Relaxed point defects in HgInPSe (R3m)

Each is one defect in a periodic cell, named by the atoms that it adds and removes. Nearby atoms may have rearranged, and its site needn't be the most stable one. Unless it was free, the lattice is the bulk crystal's, which may come from another functional.

One Se vacancy (Hg12In12P12Se11, charge +2), relaxed in r2SCAN:
47
Lattice="-8.4725 2.4458 -7.0474 -2.1181 -8.5603 -7.0474 -10.5906 1.2229 7.0474" pbc="T T T"
P -10.579 -6.105 -11.531
In -10.608 -3.644 -10.839
Se -4.204 -7.307 -8.208
Se -10.586 -3.653 -8.209
Se -6.349 -3.664 -8.236
Se -14.879 -3.612 -8.236
Se -8.42 0.022 -8.21
Hg -12.752 -4.859 -7.111
Hg -8.469 -4.898 -7.098
Hg -10.597 -1.227 -7.059
Hg -4.308 -4.889 -6.995
Hg -6.378 -1.282 -6.996
Hg -14.783 -1.191 -6.993
Hg -16.588 -5.13 -6.905
Hg -8.843 2.237 -6.871
P -12.739 -4.861 -4.599
P -8.447 -4.876 -4.599
P -10.572 -1.189 -4.581
P -12.671 2.445 -4.577
P -16.931 -4.891 -4.504
P -4.246 -4.884 -4.541
P -19.054 -1.209 -4.501
P -14.798 -1.205 -4.54
P -6.354 -1.235 -4.542
In -10.593 -6.119 -4.315
In -14.806 -6.147 -3.776
In -6.354 -6.14 -3.825
In -16.906 -2.424 -3.819
In -12.658 -2.417 -3.83
In -8.496 -2.432 -3.824
In -4.238 -2.445 -3.788
In -6.343 1.194 -3.796
In -14.778 1.251 -3.823
In -10.586 1.226 -3.728
Se -12.753 -2.474 -1.197
Se -8.462 -2.542 -1.189
Se -4.218 -2.439 -1.168
Se -14.871 1.21 -1.192
Se -6.344 1.211 -1.165
Se -10.599 1.213 -1.119
Hg -8.465 -0.08 -0.068
Hg -12.755 -0.026 -0.011
Hg -4.255 -0.015 -0.005
Hg -10.65 -3.243 0.147
P -8.461 -0.045 2.444
P -12.721 -0.004 2.471
In -10.61 -1.184 3.269

One Se vacancy (Hg12In12P12Se11, charge -2), loosely relaxed in r2SCAN:
47
Lattice="-8.4725 2.4458 -7.0474 -2.1181 -8.5603 -7.0474 -10.5906 1.2229 7.0474" pbc="T T T"
P -10.569 -6.07 -11.601
In -10.501 -3.634 -10.784
Se -4.316 -7.271 -8.297
Se -6.421 -3.696 -8.246
Se -14.768 -3.803 -8.131
Se -10.551 -3.565 -8.134
Se -8.408 0.318 -8.138
Hg -17.638 -4.536 -7.846
Hg -14.89 -1.327 -7.087
Hg -8.534 -4.995 -6.988
Hg -10.492 -1.059 -7.01
Hg -12.577 -4.894 -6.847
P -17.003 -4.839 -4.973
P -4.181 -4.885 -4.551
P -14.808 -1.286 -4.581
P -19.057 -1.18 -4.634
P -6.343 -1.218 -4.575
P -8.422 -4.922 -4.49
P -10.559 -1.219 -4.519
P -12.682 2.439 -4.525
P -12.54 -4.993 -4.343
In -14.898 -6.015 -3.928
In -16.998 -2.495 -3.878
In -6.281 1.279 -3.885
In -12.693 -2.486 -3.755
In -4.207 -2.421 -3.794
In -14.798 1.137 -3.761
In -10.541 1.236 -3.766
In -6.269 -6.109 -3.709
In -8.435 -2.459 -3.724
In -10.339 -6.297 -3.369
Se -6.362 1.16 -1.206
Se -8.654 -2.664 -1.101
Se -4.245 -2.452 -1.145
Se -12.682 -2.414 -1.137
Se -14.812 1.259 -1.144
Se -10.558 1.267 -1.125
Hg -10.979 -4.448 -0.197
Hg -16.966 0.007 -0.056
Hg -12.514 -6.773 -0.032
Hg -14.861 -3.598 -0.004
Hg -8.536 -0.157 -0.022
Hg -12.742 -0.009 0.03
Hg -4.227 0.018 0.039
P -12.674 0.032 2.52
P -8.415 -0.044 2.486
In -10.548 -1.235 3.315

One Se vacancy (Hg12In12P12Se11, charge -1, atomic moments summing to 0.6 μB), loosely relaxed in r2SCAN:
47
Lattice="-8.4725 2.4458 -7.0474 -2.1181 -8.5603 -7.0474 -10.5906 1.2229 7.0474" pbc="T T T"
P -10.534 -6.071 -11.615
In -10.542 -3.642 -10.785
Se -4.212 -7.302 -8.289
Se -6.416 -3.697 -8.216
Se -8.414 0.231 -8.204
Se -14.889 -3.773 -8.121
Se -10.581 -3.589 -8.143
Hg -17.727 -4.459 -7.73
Hg -4.264 -4.848 -7.052
Hg -14.845 -1.293 -7.05
Hg -8.549 -4.981 -6.977
Hg -10.496 -1.086 -7.008
Hg -12.646 -4.906 -6.916
P -16.991 -4.848 -4.911
P -19.05 -1.24 -4.612
P -6.346 -1.22 -4.572
P -8.441 -4.909 -4.477
P -4.207 -4.893 -4.548
P -14.803 -1.27 -4.544
P -10.556 -1.22 -4.523
P -12.685 2.445 -4.533
P -12.589 -4.958 -4.406
In -14.889 -6.044 -3.926
In -6.263 1.262 -3.852
In -16.96 -2.517 -3.833
In -4.216 -2.431 -3.804
In -10.54 1.243 -3.809
In -6.298 -6.112 -3.701
In -12.685 -2.47 -3.735
In -8.436 -2.445 -3.71
In -14.801 1.162 -3.75
In -10.44 -6.231 -3.492
Se -4.229 -2.45 -1.153
Se -6.334 1.178 -1.186
Se -10.55 1.258 -1.162
Se -8.606 -2.623 -1.08
Se -12.635 -2.484 -1.111
Se -14.846 1.35 -1.138
Hg -10.819 -4.392 -0.11
Hg -12.487 -6.943 -0.045
Hg -8.513 -0.111 -0.021
Hg -16.948 0.015 -0.044
Hg -12.749 0.013 -0.026
Hg -4.192 0.009 0.031
P -12.692 0.018 2.472
P -8.424 -0.029 2.491
In -10.569 -1.236 3.232

One P vacancy (Hg12In12P11Se12, charge +3), relaxed in r2SCAN:
47
Lattice="-8.4725 2.4458 -7.0474 -2.1181 -8.5603 -7.0474 -10.5906 1.2229 7.0474" pbc="T T T"
In -10.556 -3.078 -10.59
Se -4.373 -7.261 -8.209
Se -10.59 -3.79 -8.16
Se -14.882 -3.656 -8.195
Se -6.278 -3.625 -8.18
Se -8.473 -0.162 -8.214
Hg -10.728 -1.298 -7.078
Hg -16.986 -4.995 -7.047
Hg -12.879 -4.883 -7.01
Hg -8.336 -4.816 -7.01
Hg -14.85 -1.242 -7.01
P -12.671 -4.913 -4.561
P -8.418 -4.854 -4.554
P -4.249 -4.883 -4.59
P -16.889 -4.826 -4.586
P -10.588 -1.298 -4.609
P -18.986 -1.204 -4.592
P -14.808 -1.207 -4.554
P -6.359 -1.229 -4.587
P -12.783 2.496 -4.607
In -14.791 -6.089 -3.811
In -10.52 -6.072 -3.832
In -12.731 -2.493 -3.821
In -4.235 -2.441 -3.84
In -14.887 1.233 -3.817
In -6.344 -6.096 -3.744
In -16.894 -2.41 -3.73
In -8.459 -2.434 -3.745
In -11.123 0.925 -3.626
In -5.824 0.964 -3.539
Se -10.542 -6.092 -1.176
Se -4.268 -2.467 -1.204
Se -12.67 -2.369 -1.192
Se -14.74 1.214 -1.19
Se -10.516 1.262 -1.182
Se -8.485 -2.504 -1.15
Se -6.455 1.282 -1.108
Hg -10.695 -3.661 -0.007
Hg -14.705 -3.597 -0.011
Hg -8.544 -0.159 0.037
Hg -4.367 -0.093 -0.027
Hg -16.822 0.068 -0.008
Hg -12.632 0.038 0.059
P -12.696 0.013 2.516
P -8.479 0.047 2.484
In -10.558 -1.201 3.231
Hg -10.666 1.175 6.082

One P vacancy (Hg12In12P11Se12, charge -3), relaxed in r2SCAN:
47
Lattice="-8.4725 2.4458 -7.0474 -2.1181 -8.5603 -7.0474 -10.5906 1.2229 7.0474" pbc="T T T"
Hg -10.223 -5.903 -13.443
In -10.905 -4.139 -11.141
Se -14.799 -3.671 -8.253
Se -6.386 -3.686 -8.288
Se -10.589 -3.586 -8.344
Se -4.077 -7.426 -8.194
Se -8.461 0.191 -8.189
Hg -8.596 -4.959 -7.155
Hg -4.339 -4.991 -7.098
Hg -6.478 -1.262 -7.101
Hg -16.931 -4.856 -7.019
Hg -12.595 -4.821 -7.039
Hg -10.495 -1.221 -6.995
P -8.523 -4.915 -4.662
P -4.3 -4.858 -4.613
P -12.76 -4.824 -4.55
P -6.359 -1.291 -4.612
P -14.846 -1.233 -4.576
P -17.14 -4.965 -4.544
P -19.229 -1.344 -4.545
P -10.539 -1.024 -4.503
P -12.512 2.397 -4.501
In -6.92 1.186 -4.076
In -10.638 -6.14 -3.866
In -6.395 -6.125 -3.872
In -17.027 -2.485 -3.879
In -8.505 -2.468 -3.87
In -14.937 -6.065 -3.757
In -4.254 -2.453 -3.79
In -12.645 -2.355 -3.802
In -14.717 1.232 -3.801
In -9.991 1.571 -3.614
Se -10.487 -6.06 -1.276
Se -6.281 1.182 -1.29
Se -12.718 -2.449 -1.165
Se -8.461 -2.421 -1.204
Se -4.207 -2.433 -1.154
Se -14.827 1.215 -1.164
Se -10.595 1.221 -1.005
Hg -10.557 -3.687 0.024
Hg -6.354 -3.668 -0.026
Hg -8.359 0.06 0.009
Hg -12.775 -0.049 0.069
Hg -4.189 0.068 0.056
P -8.44 -0.075 2.499
P -12.703 0.01 2.544
In -10.609 -1.329 3.291

One P vacancy (Hg12In12P11Se12, charge +1), relaxed in r2SCAN:
47
Lattice="-8.4725 2.4458 -7.0474 -2.1181 -8.5603 -7.0474 -10.5906 1.2229 7.0474" pbc="T T T"
Hg -10.733 -6.213 -12.938
In -10.586 -3.187 -10.733
Se -4.043 -7.513 -8.171
Se -10.606 -3.757 -8.24
Se -14.846 -3.683 -8.225
Se -6.33 -3.656 -8.174
Se -8.533 0.25 -8.179
Hg -10.538 -1.229 -7.201
Hg -17.061 -4.857 -7.132
Hg -12.814 -4.982 -7.019
Hg -8.439 -4.874 -6.99
P -4.278 -4.87 -4.686
P -6.363 -1.264 -4.686
P -10.565 -1.248 -4.693
P -16.87 -4.851 -4.614
P -12.678 -4.873 -4.555
P -18.988 -1.176 -4.616
P -14.825 -1.22 -4.591
P -8.485 -4.897 -4.512
In -10.652 1.188 -3.971
In -4.226 -2.434 -3.878
In -6.345 -6.117 -3.798
In -12.697 -2.413 -3.826
In -8.473 -2.433 -3.798
In -14.797 1.22 -3.829
In -14.774 -6.117 -3.747
In -10.603 -6.121 -3.686
In -16.93 -2.437 -3.736
In -5.958 1.001 -3.696
Se -10.534 1.253 -1.334
Se -8.492 -2.46 -1.178
Se -4.255 -2.456 -1.243
Se -12.683 -2.43 -1.198
Se -14.807 1.235 -1.201
Se -6.434 1.252 -1.194
Se -10.839 -6.261 -1.025
Hg -14.792 -3.837 -0.159
Hg -4.211 0.047 -0.152
Hg -17.08 0.111 -0.159
Hg -10.615 -3.792 -0.087
Hg -12.707 0.005 -0.052
Hg -6.36 -3.677 -0.024
Hg -8.597 -0.048 0.02
P -12.68 0.023 2.433
P -4.245 0.038 2.355
P -8.445 0.021 2.485
In -10.57 -1.171 3.29

One P vacancy (Hg12In12P11Se12, charge -1), relaxed in r2SCAN:
47
Lattice="-8.4725 2.4458 -7.0474 -2.1181 -8.5603 -7.0474 -10.5906 1.2229 7.0474" pbc="T T T"
In -10.943 -4.064 -10.852
Se -14.764 -3.671 -8.279
Se -6.355 -3.766 -8.238
Se -10.628 -3.538 -8.225
Se -8.456 0.114 -8.229
Se -3.961 -7.553 -8.097
Hg -4.258 -5.09 -7.12
Hg -16.881 -4.855 -7.097
Hg -8.606 -4.899 -7.084
Hg -6.452 -1.303 -7.149
Hg -12.62 -4.881 -6.967
Hg -10.553 -1.067 -6.993
Hg -7.886 2.065 -6.098
P -16.81 -4.916 -4.591
P -4.286 -4.87 -4.631
P -8.591 -4.843 -4.587
P -6.334 -1.347 -4.647
P -14.858 -1.204 -4.592
P -12.672 -4.77 -4.495
P -19.247 -1.455 -4.526
P -10.547 -0.866 -4.513
In -6.225 1.112 -4.04
In -6.439 -6.007 -3.877
In -16.993 -2.476 -3.817
In -4.196 -2.466 -3.829
In -8.554 -2.365 -3.829
In -12.646 -2.266 -3.782
In -14.82 1.248 -3.844
In -10.428 1.797 -3.846
In -10.644 -6.159 -3.743
In -14.729 -6.105 -3.672
Se -6.454 1.275 -1.375
Se -8.523 -2.466 -1.178
Se -12.708 -2.426 -1.16
Se -4.262 -2.413 -1.198
Se -14.839 1.224 -1.205
Se -10.588 1.313 -1.206
Se -10.65 -6.213 -1.096
Hg -4.245 0.121 -0.163
Hg -10.628 -3.758 0.032
Hg -6.381 -3.698 -0.037
Hg -12.743 0.013 -0.012
Hg -8.514 0.007 -0.031
P -4.306 0.115 2.36
P -8.525 -0.059 2.459
P -12.673 0.029 2.476
In -10.661 -1.39 3.235

One P vacancy (Hg12In12P11Se12, charge -2, atomic moments summing to 0.6 μB), relaxed in r2SCAN:
47
Lattice="-8.4725 2.4458 -7.0474 -2.1181 -8.5603 -7.0474 -10.5906 1.2229 7.0474" pbc="T T T"
Hg -10.021 -6.176 -13.118
In -10.879 -4.096 -11.064
Se -14.787 -3.675 -8.274
Se -6.379 -3.73 -8.255
Se -10.627 -3.598 -8.336
Se -8.467 0.202 -8.165
Se -3.99 -7.506 -8.114
Hg -4.291 -5.04 -7.119
Hg -16.914 -4.857 -7.063
Hg -8.627 -4.902 -7.11
Hg -6.485 -1.277 -7.14
Hg -12.618 -4.874 -7.012
Hg -10.531 -1.172 -7.033
P -16.892 -4.927 -4.562
P -8.55 -4.871 -4.616
P -4.29 -4.875 -4.629
P -6.337 -1.35 -4.641
P -14.848 -1.214 -4.582
P -12.71 2.481 -4.634
P -12.705 -4.809 -4.53
P -19.204 -1.344 -4.52
P -10.566 -0.991 -4.541
In -6.395 1.122 -4.057
In -6.411 -6.073 -3.885
In -10.629 -6.131 -3.783
In -17 -2.463 -3.84
In -4.22 -2.482 -3.807
In -8.537 -2.407 -3.848
In -12.654 -2.329 -3.795
In -14.802 1.245 -3.828
In -10.316 1.644 -3.797
In -14.787 -6.103 -3.689
Se -6.415 1.246 -1.346
Se -10.607 -6.13 -1.15
Se -12.718 -2.43 -1.163
Se -8.489 -2.443 -1.193
Se -4.245 -2.428 -1.178
Se -14.846 1.223 -1.186
Se -10.62 1.255 -1.13
Hg -4.23 0.105 -0.101
Hg -10.594 -3.696 0.044
Hg -6.37 -3.698 -0.027
Hg -12.767 -0.004 0.038
Hg -8.49 0.02 -0.009
P -12.692 0.012 2.52
P -8.498 -0.037 2.482
In -10.623 -1.322 3.301

One Hg vacancy (Hg11In12P12Se12, charge -2), relaxed in r2SCAN:
47
Lattice="-8.4725 2.4458 -7.0474 -2.1181 -8.5603 -7.0474 -10.5906 1.2229 7.0474" pbc="T T T"
P -10.583 -6.108 -11.879
In -10.584 -3.792 -10.868
Se -3.978 -7.5 -8.177
Se -14.842 -3.691 -8.207
Se -6.332 -3.657 -8.186
Se -10.588 -3.618 -8.213
Se -8.486 0.304 -8.18
Hg -4.266 -5.093 -7.093
Hg -8.508 -4.915 -7.059
Hg -17.088 -4.846 -7.052
Hg -6.551 -1.151 -7.093
Hg -10.46 -1.116 -7.092
Hg -12.703 -4.901 -7.019
P -8.462 -4.883 -4.56
P -4.209 -4.901 -4.587
P -19.074 -1.226 -4.551
P -14.821 -1.219 -4.561
P -10.577 -1.19 -4.582
P -6.353 -1.191 -4.588
P -12.676 2.446 -4.578
P -16.952 -4.892 -4.547
P -12.702 -4.89 -4.536
In -6.329 -6.11 -3.804
In -16.954 -2.445 -3.779
In -12.68 -2.429 -3.794
In -8.461 -2.42 -3.805
In -4.245 -2.448 -3.822
In -14.801 1.239 -3.795
In -10.472 1.294 -3.832
In -6.458 1.295 -3.823
In -14.848 -6.103 -3.71
In -10.563 -6.099 -3.71
Se -12.707 -2.456 -1.159
Se -8.502 -2.453 -1.161
Se -4.239 -2.443 -1.179
Se -14.838 1.224 -1.161
Se -10.584 1.226 -1.174
Se -6.309 1.199 -1.167
Se -10.768 -6.226 -1.123
Hg -10.624 -3.833 -0.006
Hg -6.368 -3.675 -0.006
Hg -12.746 -0.022 0.014
Hg -8.477 0.002 0.026
Hg -4.077 0.066 -0.039
P -12.699 0.007 2.494
P -8.469 0.007 2.508
In -10.595 -1.243 3.332

One In vacancy (Hg12In11P12Se12, charge -3), relaxed in r2SCAN:
47
Lattice="-8.4725 2.4458 -7.0474 -2.1181 -8.5603 -7.0474 -10.5906 1.2229 7.0474" pbc="T T T"
P -10.586 -6.116 -11.628
In -10.572 -3.663 -10.829
Se -4.214 -7.373 -8.226
Se -14.805 -3.709 -8.219
Se -10.586 -3.71 -8.217
Se -6.361 -3.678 -8.224
Se -8.488 0.026 -8.229
Hg -17.146 -4.785 -7.058
Hg -10.594 -1.269 -7.053
Hg -14.914 -1.281 -7.047
Hg -12.789 -4.919 -6.872
Hg -8.459 -4.895 -6.877
P -16.917 -4.892 -4.574
P -4.22 -4.89 -4.581
P -10.588 -1.255 -4.565
P -19.05 -1.2 -4.575
P -14.797 -1.207 -4.558
P -6.343 -1.213 -4.583
P -12.735 2.461 -4.565
P -12.455 -5.085 -4.44
P -8.623 -4.982 -4.432
In -12.711 -2.603 -3.854
In -14.963 1.296 -3.854
In -14.717 -6.057 -3.847
In -6.411 -6.043 -3.835
In -8.437 -2.534 -3.841
In -16.926 -2.434 -3.818
In -4.213 -2.435 -3.82
In -10.623 1.203 -3.829
In -6.335 1.232 -3.781
Se -10.579 -6.106 -1.422
Se -12.675 -2.455 -1.182
Se -4.246 -2.456 -1.18
Se -8.494 -2.429 -1.177
Se -10.566 1.227 -1.206
Se -6.384 1.236 -1.17
Se -14.815 1.254 -1.183
Hg -12.503 -7.23 -0.02
Hg -10.611 -3.905 -0.008
Hg -14.809 -3.696 -0.033
Hg -16.951 0.022 -0.034
Hg -12.707 -0.002 -0.022
Hg -4.274 0.012 -0.005
Hg -8.529 -0.092 0.164
P -12.693 0.01 2.471
P -8.511 0.303 2.588
In -10.489 -1.156 3.195

One interstitial Se atom (Hg12In12P12Se13, charge -2), loosely relaxed in r2SCAN:
49
Lattice="-8.4725 2.4458 -7.0474 -2.1181 -8.5603 -7.0474 -10.5906 1.2229 7.0474" pbc="T T T"
P -10.619 -6.126 -11.69
In -10.648 -3.694 -10.89
Se -4.214 -7.205 -8.255
Se -8.357 -0.044 -8.261
Se -6.509 -3.757 -8.244
Se -10.678 -3.613 -8.249
Se -15.038 -4.063 -8.055
Hg -8.699 -5.012 -7.055
Hg -17.162 -5.226 -6.963
Hg -12.76 -4.849 -7.007
Hg -15.08 -1.379 -6.917
Hg -10.724 -1.191 -6.949
P -4.183 -4.874 -4.733
P -6.312 -1.175 -4.711
P -8.514 -4.916 -4.595
P -16.985 -4.927 -4.52
P -12.703 -4.89 -4.539
P -10.484 -1.291 -4.51
P -19.111 -1.237 -4.53
P -14.841 -1.234 -4.518
P -12.711 2.562 -4.506
In -4.172 -2.41 -3.895
In -10.625 1.197 -3.894
In -14.823 -6.128 -3.805
In -10.595 -6.11 -3.764
In -16.988 -2.467 -3.803
In -12.657 -2.443 -3.828
In -6.411 1.199 -3.833
In -14.802 1.261 -3.826
In -6.316 -5.894 -3.618
In -8.242 -2.533 -3.609
Se -5.975 -3.492 -2.283
Se -3.123 -1.796 -1.49
Se -10.398 1.337 -1.276
Se -12.787 -2.318 -1.227
Se -14.766 1.036 -1.227
Se -6.351 1.129 -1.194
Se -10.598 -6.142 -1.141
Se -8.885 -2.418 -1.012
Hg -14.874 -3.61 -0.121
Hg -16.955 -0.075 -0.098
Hg -0.08 -0.044 -0.097
Hg -12.432 0.147 -0.116
Hg -8.465 -0.048 0.047
Hg -10.934 -3.74 0.068
Hg -4.276 -0.119 0.099
P -12.635 0.045 2.329
P -8.467 0.01 2.513
In -10.6 -1.211 3.235

One interstitial Se atom (Hg12In12P12Se13, charge -1, atomic moments summing to 0.7 μB), relaxed in r2SCAN:
49
Lattice="-8.4725 2.4458 -7.0474 -2.1181 -8.5603 -7.0474 -10.5906 1.2229 7.0474" pbc="T T T"
P -10.599 -6.118 -11.65
In -10.624 -3.678 -10.869
Se -4.229 -7.335 -8.281
Se -8.466 0.011 -8.283
Se -6.49 -3.75 -8.227
Se -10.664 -3.637 -8.229
Se -15.048 -3.986 -8.086
Hg -6.466 -1.269 -7.179
Hg -17.159 -5.185 -6.973
Hg -8.644 -4.975 -7.013
Hg -12.792 -4.846 -7.021
Hg -15.103 -1.377 -6.855
Hg -10.643 -1.248 -6.939
P -4.176 -4.9 -4.753
P -6.329 -1.166 -4.733
P -12.695 -4.888 -4.552
P -16.973 -4.913 -4.531
P -8.474 -4.898 -4.546
P -10.477 -1.276 -4.494
P -19.093 -1.235 -4.535
P -14.831 -1.227 -4.468
P -12.697 2.554 -4.489
In -4.15 -2.399 -4.122
In -10.607 1.206 -3.877
In -14.821 -6.122 -3.839
In -10.584 -6.107 -3.773
In -16.979 -2.463 -3.785
In -12.644 -2.447 -3.817
In -6.382 1.205 -3.817
In -14.801 1.272 -3.809
In -6.282 -5.915 -3.634
In -8.241 -2.5 -3.623
Se -5.778 -3.407 -2.163
Se -3.419 -1.958 -1.44
Se -10.42 1.326 -1.258
Se -12.798 -2.375 -1.212
Se -14.822 1.063 -1.207
Se -6.369 1.159 -1.178
Se -10.607 -6.14 -1.15
Se -8.825 -2.461 -1.038
Hg -14.893 -3.722 -0.154
Hg -12.487 0.118 -0.178
Hg -8.478 -0.069 0.034
Hg -0.038 -0.017 -0.035
Hg -10.906 -3.743 0.064
Hg -4.302 -0.019 0.116
P -12.612 0.056 2.284
P -8.461 0.014 2.501
In -10.594 -1.212 3.204

One interstitial P atom (Hg12In12P13Se12, charge +1), loosely relaxed in r2SCAN:
49
Lattice="-8.4725 2.4458 -7.0474 -2.1181 -8.5603 -7.0474 -10.5906 1.2229 7.0474" pbc="T T T"
P -10.583 -6.115 -11.685
In -10.609 -3.677 -10.916
Se -14.964 -3.671 -8.427
Se -4.233 -7.322 -8.282
Se -10.632 -3.664 -8.292
Se -8.419 -0.011 -8.285
Se -6.438 -3.702 -8.051
Hg -8.642 -5.012 -7.107
Hg -12.776 -4.806 -7.106
Hg -10.547 -1.244 -7.134
Hg -17.116 -4.76 -6.939
Hg -14.776 -1.155 -6.226
P -8.498 -4.912 -4.656
P -4.218 -4.888 -4.657
P -10.618 -1.201 -4.668
P -6.332 -1.214 -4.65
P -12.708 2.405 -4.665
P -12.733 -4.867 -4.629
P -16.942 -4.85 -4.506
P -19.035 -1.241 -4.508
In -6.348 -6.145 -4.034
In -8.492 -2.431 -4.04
In -4.169 -2.417 -4.008
In -14.823 -6.13 -3.854
In -10.608 -6.124 -3.928
P -14.805 -1.206 -3.877
In -10.573 1.233 -3.868
In -6.363 1.209 -3.87
In -12.588 -2.502 -3.695
In -14.818 1.359 -3.679
In -17.011 -2.479 -3.582
P -6.372 -3.644 -1.538
Se -8.613 -2.566 -1.391
Se -4.002 -2.355 -1.399
Se -10.649 -6.153 -1.277
Se -10.484 1.285 -1.251
Se -6.365 1.155 -1.244
Se -12.562 -2.48 -1.089
Se -14.74 1.398 -1.077
Hg -14.797 -3.672 -0.091
Hg -8.443 -0.132 -0.066
Hg -12.587 0.045 -0.14
Hg -4.248 -0.026 -0.089
Hg -0.075 -0.048 -0.055
Hg -16.872 0.056 -0.084
Hg -10.62 -3.89 0.109
P -12.652 0.032 2.337
P -8.462 -0.032 2.415
In -10.601 -1.209 3.191

One interstitial P atom (Hg12In12P13Se12, charge +3), loosely relaxed in r2SCAN:
49
Lattice="-8.4725 2.4458 -7.0474 -2.1181 -8.5603 -7.0474 -10.5906 1.2229 7.0474" pbc="T T T"
P -10.537 -6.08 -11.64
In -10.55 -3.625 -10.925
Se -10.631 -3.937 -8.32
Se -4.204 -7.626 -8.235
Se -6.361 -3.678 -8.231
Se -14.69 -3.619 -8.214
Se -8.714 0.171 -8.233
Hg -12.801 -5.162 -7.019
Hg -16.758 -4.86 -7
Hg -8.442 -4.876 -7.013
Hg -20.536 -4.521 -6.916
Hg -15.077 -1.366 -6.917
Hg -10.68 -1.922 -6.84
P -12.729 -4.922 -4.578
P -8.471 -4.888 -4.569
P -16.891 -4.875 -4.542
P -4.239 -4.88 -4.49
P -10.595 -1.277 -4.509
P -19.024 -1.181 -4.541
P -14.8 -1.202 -4.504
P -6.35 -1.228 -4.495
P -12.761 2.475 -4.504
In -10.583 1.231 -4.098
In -14.818 -6.198 -3.87
In -10.603 -6.116 -3.895
In -6.298 1.239 -3.882
In -6.376 -6.084 -3.777
In -12.728 -2.498 -3.795
In -8.46 -2.475 -3.781
In -16.921 -2.43 -3.814
In -4.177 -2.408 -3.824
In -14.887 1.239 -3.791
Se -10.688 1.166 -1.384
Se -10.277 -5.938 -1.288
Se -6.608 1.322 -1.276
Se -12.686 -2.578 -1.177
Se -8.364 -2.353 -1.17
Se -3.957 -2.279 -1.15
Se -14.926 1.301 -1.174
P -2.089 -1.202 -0.398
Hg -12.793 -0.056 -0.199
Hg -10.464 -3.533 0.047
Hg -8.751 0.051 0.027
Hg -14.835 -3.402 0.131
Hg -16.721 -0.149 0.127
Hg -4.892 0.275 0.213
P -12.729 -0.009 2.303
P -8.514 0.004 2.469
In -10.66 -1.169 3.18

One interstitial P atom (Hg12In12P13Se12, charge -1), loosely relaxed in r2SCAN:
49
Lattice="-8.4725 2.4458 -7.0474 -2.1181 -8.5603 -7.0474 -10.5906 1.2229 7.0474" pbc="T T T"
P -10.497 -6.086 -11.601
In -10.536 -3.657 -10.777
Se -10.497 -3.64 -8.158
Se -8.47 0.059 -8.248
Se -14.804 -3.728 -8.081
Se -6.415 -3.653 -8.113
Hg -10.889 -1.14 -7.134
Hg -8.488 -5.06 -6.982
Hg -16.915 -4.984 -6.953
Hg -21.069 -4.872 -7.028
Hg -12.627 -4.874 -7.02
Hg -4.317 -4.865 -6.994
Hg -14.823 -1.335 -6.612
P -10.56 -1.172 -4.655
P -6.26 -1.189 -4.626
P -16.878 -4.889 -4.486
P -12.594 -4.855 -4.538
P -8.405 -4.843 -4.521
P -4.128 -4.815 -4.528
P -19.015 -1.203 -4.492
P -12.613 2.589 -4.505
P -14.774 -1.23 -4.231
In -3.976 -2.302 -4.041
In -14.711 -6.073 -3.781
In -10.495 -6.11 -3.782
In -8.437 -2.37 -3.835
In -10.526 1.266 -3.839
In -16.947 -2.469 -3.668
In -12.56 -2.444 -3.697
In -6.292 1.21 -3.74
In -14.707 1.313 -3.747
In -6.262 -5.944 -3.647
Se -5.828 -2.57 -1.651
P -3.639 -1.994 -1.507
Se -14.633 -5.977 -1.172
Se -8.841 -2.482 -1.243
Se -10.294 1.315 -1.238
Se -10.476 -6.136 -1.15
Se -12.739 -2.397 -1.096
Se -6.196 1.147 -1.112
Se -14.729 1.208 -1.135
Hg -12.406 0.127 -0.216
Hg -8.311 -0.213 -0.019
Hg -17.003 0.108 -0.039
Hg -10.776 -3.76 0.106
Hg -3.964 -0.119 0.093
P -12.476 0.133 2.263
P -8.355 0.011 2.461
In -10.492 -1.165 3.235

One interstitial P atom (Hg12In12P13Se12, charge -3), loosely relaxed in r2SCAN:
49
Lattice="-8.4725 2.4458 -7.0474 -2.1181 -8.5603 -7.0474 -10.5906 1.2229 7.0474" pbc="T T T"
P -10.634 -6.137 -11.681
In -10.668 -3.692 -10.915
Se -6.536 -3.78 -8.31
Se -10.719 -3.607 -8.268
Se -8.379 -0.051 -8.259
Se -4.227 -7.214 -8.249
Se -15.041 -4.032 -8.028
Hg -8.772 -5.063 -7.093
Hg -17.109 -5.229 -6.954
Hg -12.796 -4.848 -6.986
Hg -14.745 -1.185 -7.037
Hg -10.741 -1.214 -6.893
P -4.175 -4.876 -4.798
P -6.309 -1.17 -4.79
P -8.532 -4.927 -4.639
P -14.795 -1.207 -4.593
P -16.994 -4.929 -4.509
P -12.711 -4.899 -4.514
P -10.448 -1.314 -4.462
P -19.114 -1.245 -4.522
P -12.716 2.608 -4.461
In -16.948 -2.446 -3.876
In -10.647 1.187 -3.875
In -6.422 1.174 -3.86
In -14.836 -6.143 -3.794
In -4.257 -2.459 -3.799
In -12.651 -2.437 -3.82
In -14.793 1.265 -3.825
In -10.589 -6.11 -3.744
In -6.305 -5.803 -3.587
In -8.158 -2.566 -3.583
P -6.027 -3.508 -2.361
Se -3.127 -1.799 -1.402
Se -12.776 -2.31 -1.228
Se -14.754 1.036 -1.235
Se -6.369 1.082 -1.215
Se -10.425 1.329 -1.25
Se -10.598 -6.147 -1.12
Se -8.862 -2.426 -0.983
Hg -14.892 -3.583 -0.184
Hg -16.95 -0.11 -0.175
Hg -0.081 -0.046 -0.093
Hg -12.449 0.142 -0.052
Hg -10.896 -3.704 0.07
Hg -8.493 -0.067 0.068
Hg -4.301 -0.119 0.153
P -12.697 0.009 2.388
P -8.48 0.007 2.538
In -10.62 -1.218 3.24
